Relaxed structures: MoSTe on BiITe

In the stack, the two sheets are strained by up to about 3% to share a cell.

The stack (Bi4I4Mo7S7Te11), relaxed in r2SCAN+rVV10:
33
Lattice="8.7924 0 0 -4.3962 7.6145 0 0 0 24.9828" pbc="T T F"
I 0.001 2.538 7.019
I 4.394 2.537 7.018
I -2.2 6.347 7.019
I 2.201 6.345 7.02
Bi 0 -0.001 9.079
Bi 4.395 0.003 9.075
Bi 2.199 3.806 9.075
Bi 6.594 3.807 9.074
Te 2.203 1.267 10.776
Te 6.591 1.272 10.778
Te -0.005 5.073 10.762
Te 4.399 5.079 10.775
Te 4.08 0.894 14.604
Te 0.931 1.987 14.612
Te 6.591 3.076 14.603
Te 3.444 4.154 14.612
Te 0.314 5.249 14.63
Te -2.827 6.336 14.605
Te 2.825 7.416 14.608
Mo 0.311 0.169 16.514
Mo 5.964 1.258 16.508
Mo 2.821 2.343 16.514
Mo -0.321 3.432 16.52
Mo 5.334 4.521 16.511
Mo 2.198 5.609 16.522
Mo -0.947 6.7 16.518
S 4.082 0.897 17.993
S 0.938 1.982 17.995
S 6.587 3.07 17.991
S 3.452 4.155 17.994
S 0.309 5.247 17.998
S -2.832 6.332 17.993
S 2.823 7.425 17.993
